Relaxed structures from a DFT study of the (131) twin boundary in C54 TiSi2

They can include metastable forms and reference structures, such as a clean host or a free molecule. Learned potentials proposed many of the starting structures, and made any amorphous part.

One form of the boundary (48 Si and 24 Ti atoms), relaxed in r2SCAN:
72
Lattice="4.885 0 0 1.3787 7.4844 0 0 0 27.4326" pbc="T T T"
Si 3.761 2.493 0.816
Ti 0.054 0.023 0.87
Si 2.594 5.035 0.901
Ti 1.316 2.895 1.438
Si 5.033 5.379 1.404
Si 2.494 0.416 1.471
Ti 3.761 4.023 3.13
Si 2.601 6.505 3.135
Si 4.912 1.535 3.16
Si 2.46 1.895 3.662
Si 1.321 4.412 3.725
Ti 5.038 6.883 3.757
Si 4.937 3.109 5.44
Ti 1.27 0.573 5.516
Si 3.753 5.598 5.57
Si 3.723 1.049 5.785
Si 1.341 5.797 5.898
Ti 2.477 3.423 5.98
Si 1.043 2.132 7.726
Ti 4.862 4.521 7.735
Si 3.663 6.908 7.771
Si 6.059 6.712 8.247
Ti 3.52 1.614 8.284
Si 2.436 4.092 8.447
Ti 1.133 0.516 9.943
Si 3.684 5.541 9.991
Si 4.815 2.985 10.055
Si 3.58 0.119 10.619
Si 2.381 2.658 10.553
Ti 1.233 5.111 10.555
Si 4.846 1.496 12.288
Ti 3.669 3.971 12.311
Si 2.493 6.45 12.335
Si 4.939 6.118 12.828
Ti 2.406 1.105 12.858
Si 1.225 3.586 12.889
Si 2.503 4.991 14.532
Si 3.67 2.449 14.618
Ti 6.21 7.462 14.587
Si 1.231 2.106 15.121
Ti 4.948 4.59 15.154
Si 3.769 7.068 15.188
Ti 2.503 3.461 16.846
Si 3.663 0.979 16.852
Si 1.352 5.949 16.877
Si 4.943 3.072 17.442
Si 3.804 5.589 17.378
Ti 1.226 0.601 17.473
Si 1.327 4.375 19.156
Ti 4.994 6.912 19.232
Si 2.511 1.887 19.286
Si 2.541 6.435 19.501
Si 4.923 1.687 19.614
Ti 3.787 4.061 19.696
Si 5.221 5.353 21.443
Si 2.6 0.576 21.487
Ti 1.402 2.964 21.452
Si 0.205 0.773 21.964
Ti 2.743 5.87 22.001
Si 3.828 3.393 22.163
Si 2.58 1.943 23.707
Ti 5.131 6.969 23.659
Si 1.449 4.499 23.772
Ti 5.031 2.373 24.272
Si 3.883 4.826 24.269
Si 2.683 7.366 24.335
Ti 2.595 3.513 26.027
Si 1.418 5.988 26.005
Si 3.771 1.034 26.052
Si 1.325 1.366 26.544
Si 5.038 3.899 26.606
Ti 3.858 6.38 26.575

The boundary's supercell (96 Si and 48 Ti atoms), relaxed in r2SCAN:
144
Lattice="6.2638 7.4844 0 -3.5063 7.4844 0 0 0 27.4326" pbc="T T T"
Si -1.121 2.493 0.814
Si 0.257 9.977 0.814
Si -2.291 5.034 0.898
Si 2.594 5.034 0.898
Ti -3.449 7.507 0.87
Ti 1.436 7.507 0.87
Ti 1.319 2.894 1.435
Si 0.151 5.378 1.402
Ti 2.698 10.378 1.435
Si 1.53 12.863 1.402
Si -1.008 7.898 1.471
Si 3.877 7.898 1.471
Ti -1.121 4.022 3.127
Si -2.279 6.503 3.131
Si 2.606 6.503 3.131
Ti 0.258 11.506 3.127
Si 0.03 1.534 3.16
Si 1.408 9.018 3.161
Si 1.325 4.411 3.723
Si -1.041 9.378 3.662
Si 3.844 9.378 3.662
Si 2.703 11.896 3.723
Ti 0.157 6.881 3.754
Ti 5.042 6.881 3.754
Si 0.054 3.108 5.437
Si 1.433 10.592 5.437
Ti -2.232 8.055 5.513
Ti 2.653 8.055 5.513
Si -1.131 5.596 5.565
Si 3.754 5.596 5.565
Si 0.222 8.531 5.785
Si 5.107 8.532 5.784
Si 1.344 5.797 5.896
Si 2.723 13.281 5.896
Ti 2.479 3.421 5.98
Ti 3.858 10.906 5.98
Si 1.037 2.131 7.722
Ti -0.024 4.52 7.732
Si 2.416 9.616 7.722
Ti 1.354 12.005 7.732
Si -1.226 6.901 7.768
Si 3.66 6.901 7.768
Si 1.17 6.708 8.248
Si 2.55 14.192 8.248
Ti 0.009 9.096 8.283
Ti 4.894 9.096 8.283
Si 2.433 4.094 8.444
Si 3.811 11.579 8.444
Ti -2.375 7.998 9.94
Ti 2.51 7.998 9.94
Si -1.204 5.538 9.991
Si 3.681 5.538 9.991
Si -0.072 2.982 10.052
Si 1.307 10.466 10.052
Ti 1.231 5.108 10.557
Si 0.073 7.6 10.618
Si 4.958 7.6 10.618
Si -1.129 10.14 10.552
Si 3.756 10.14 10.552
Ti 2.61 12.593 10.557
Si -0.039 1.495 12.285
Ti -1.217 3.971 12.31
Si -2.393 6.451 12.334
Si 2.492 6.451 12.334
Si 1.34 8.979 12.285
Ti 0.161 11.455 12.31
Si 0.048 6.118 12.827
Si 4.933 6.118 12.827
Si 1.223 3.584 12.889
Ti -1.101 8.587 12.856
Ti 3.784 8.587 12.856
Si 2.602 11.068 12.889
Si 2.5 4.992 14.531
Si 3.879 12.476 14.53
Ti 1.322 7.462 14.587
Ti 6.207 7.462 14.587
Si 0.164 9.935 14.614
Si 5.049 9.935 14.614
Si 1.228 2.106 15.119
Si 2.606 9.59 15.118
Ti 0.06 4.591 15.151
Si -1.119 7.071 15.188
Si 3.766 7.071 15.188
Ti 1.439 12.075 15.151
Ti 2.5 3.463 16.843
Si 0.152 8.465 16.847
Si 5.037 8.465 16.847
Ti 3.878 10.947 16.843
Si 1.349 5.95 16.877
Si 2.728 13.435 16.877
Si 0.054 3.073 17.439
Si -1.087 5.591 17.378
Si 3.798 5.591 17.378
Si 1.433 10.557 17.439
Ti -2.284 8.088 17.47
Ti 2.601 8.088 17.47
Si 1.325 4.377 19.153
Ti 0.104 6.914 19.229
Ti 4.989 6.914 19.229
Si 2.703 11.861 19.153
Si -0.997 9.373 19.282
Si 3.888 9.373 19.282
Si -2.349 6.437 19.501
Si 2.536 6.437 19.501
Si 0.035 1.687 19.612
Si 1.414 9.172 19.612
Ti -1.1 4.063 19.697
Ti 0.279 11.547 19.697
Ti 1.403 2.964 21.448
Si 0.341 5.353 21.438
Ti 2.782 10.448 21.448
Si 1.72 12.838 21.438
Si -0.902 8.068 21.484
Si 3.983 8.068 21.484
Si 0.208 0.776 21.964
Ti -2.136 5.873 21.999
Ti 2.749 5.873 21.999
Si 1.587 8.261 21.964
Si -1.054 3.39 22.16
Si 0.325 10.874 22.16
Ti 0.247 6.971 23.657
Ti 5.132 6.971 23.657
Si -0.923 9.43 23.707
Si 3.962 9.43 23.707
Si 1.45 4.502 23.769
Si 2.829 11.987 23.769
Ti 0.147 2.376 24.273
Si -0.999 4.828 24.268
Si 3.886 4.828 24.268
Si -2.2 7.368 24.335
Si 2.685 7.368 24.335
Ti 1.526 9.861 24.273
Ti 2.596 3.514 26.026
Si 1.418 5.989 26.001
Si 0.265 8.518 26.05
Si 5.15 8.518 26.05
Ti 3.975 10.998 26.026
Si 2.796 13.474 26.001
Si -2.176 8.851 26.544
Si 2.709 8.851 26.544
Si 0.155 3.901 26.605
Ti -1.026 6.381 26.573
Ti 3.859 6.381 26.573
Si 1.534 11.385 26.605

The cleaved cell (48 Si and 24 Ti atoms), relaxed in r2SCAN:
72
Lattice="4.885 0 0 1.3787 7.4844 0 0 0 40.4326" pbc="T T F"
Si 1.107 1.93 7.35
Ti 4.868 4.477 7.387
Si 3.633 6.993 7.385
Ti 3.574 1.66 7.944
Si 2.41 4.015 7.949
Si 6.073 6.695 7.87
Si 3.673 5.547 9.546
Ti 1.109 0.49 9.646
Si 4.872 2.965 9.665
Si 2.41 2.649 10.143
Si 3.555 0.114 10.216
Ti 1.226 5.131 10.151
Si 4.828 1.493 11.904
Ti 3.666 3.972 11.924
Si 2.489 6.452 11.943
Ti 2.39 1.105 12.497
Si 1.223 3.591 12.501
Si 4.934 6.114 12.461
Si 3.659 2.45 14.242
Si 2.494 4.987 14.16
Ti 6.203 7.463 14.211
Si 1.219 2.11 14.749
Ti 4.939 4.591 14.779
Si 3.761 7.068 14.814
Si 3.649 0.982 16.485
Ti 2.493 3.462 16.474
Si 1.34 5.951 16.505
Si 3.792 5.591 17.01
Ti 1.213 0.603 17.106
Si 4.932 3.076 17.074
Si 1.315 4.378 18.786
Si 2.499 1.891 18.919
Ti 4.978 6.913 18.859
Si 2.526 6.437 19.141
Si 4.911 1.689 19.25
Ti 3.775 4.064 19.331
Si 2.599 0.584 21.124
Ti 1.395 2.971 21.086
Si 5.219 5.364 21.077
Si 0.205 0.783 21.608
Ti 2.742 5.876 21.639
Si 3.823 3.403 21.801
Ti 5.132 6.983 23.304
Si 2.579 1.958 23.351
Si 1.447 4.513 23.414
Ti 5.03 2.384 23.91
Si 3.884 4.842 23.914
Si 2.684 7.375 23.968
Si 1.428 5.994 25.647
Si 3.776 1.047 25.69
Ti 2.598 3.525 25.676
Si 1.332 1.379 26.191
Ti 3.87 6.395 26.226
Si 5.043 3.91 26.257
Ti 0.059 0.039 27.934
Si 3.779 2.521 27.925
Si 2.603 5.048 27.976
Si 2.498 0.429 28.535
Ti 1.339 2.905 28.508
Si 5.043 5.388 28.494
Si 2.605 6.537 30.223
Si 4.966 1.585 30.293
Ti 3.785 4.068 30.291
Si 2.544 1.9 30.767
Ti 5.044 6.908 30.784
Si 1.346 4.483 30.889
Ti 1.245 0.602 32.496
Si 4.971 2.952 32.489
Si 3.746 5.643 32.574
Ti 2.544 3.416 33.049
Si 3.664 0.859 33.083
Si 1.303 5.931 33.056

The cleaved cell (48 Si and 24 Ti atoms), relaxed in r2SCAN:
72
Lattice="4.885 0 0 1.3787 7.4844 0 0 0 40.4326" pbc="T T F"
Si 3.446 0.82 7.465
Si 3.634 5.7 7.477
Si 4.769 2.732 7.641
Si 1.181 5.774 7.621
Ti 2.366 3.372 7.845
Ti 1.046 0.507 8.068
Ti 4.845 4.513 9.569
Si 3.816 6.813 9.692
Si 1.118 2.28 9.792
Ti 3.583 1.653 10.026
Si 1.236 6.659 10.009
Si 2.455 4.201 10.251
Ti 1.153 0.52 11.709
Si 4.798 2.998 11.888
Si 3.709 5.548 11.856
Si 2.377 2.666 12.331
Si 3.607 0.143 12.382
Ti 1.255 5.13 12.355
Si 4.864 1.509 14.074
Ti 3.68 3.973 14.115
Si 2.501 6.469 14.128
Ti 2.424 1.115 14.649
Si 4.949 6.124 14.627
Si 1.243 3.586 14.702
Si 2.514 5.002 16.34
Si 3.679 2.457 16.416
Ti 6.221 7.469 16.379
Si 1.241 2.112 16.923
Ti 4.958 4.598 16.949
Si 3.781 7.082 16.988
Ti 2.513 3.469 18.647
Si 3.672 0.987 18.66
Si 1.358 5.953 18.68
Si 4.953 3.082 19.247
Si 3.809 5.596 19.183
Ti 1.235 0.608 19.278
Si 1.339 4.388 20.956
Ti 4.998 6.923 21.023
Si 2.52 1.903 21.09
Si 2.544 6.445 21.32
Si 4.93 1.696 21.424
Ti 3.799 4.075 21.506
Si 2.622 0.592 23.295
Ti 1.415 2.977 23.256
Si 5.243 5.377 23.251
Si 0.221 0.793 23.792
Ti 2.764 5.883 23.819
Si 3.843 3.405 23.971
Si 2.594 1.957 25.518
Ti 5.144 6.986 25.485
Si 1.46 4.514 25.587
Ti 5.042 2.385 26.092
Si 3.895 4.84 26.084
Si 2.698 7.378 26.154
Ti 2.606 3.523 27.833
Si 1.438 6.005 27.835
Si 3.781 1.042 27.862
Si 1.334 1.376 28.373
Si 5.046 3.901 28.418
Ti 3.88 6.385 28.393
Si 3.772 2.522 30.097
Ti 0.066 0.056 30.166
Si 2.628 5.058 30.177
Ti 1.328 2.897 30.668
Si 5.087 5.375 30.653
Si 2.512 0.476 30.78
Si 4.909 1.622 32.449
Ti 3.788 4.069 32.373
Si 2.623 6.425 32.365
Si 2.469 1.917 32.942
Ti 5.083 6.884 32.935
Si 1.32 4.327 32.968
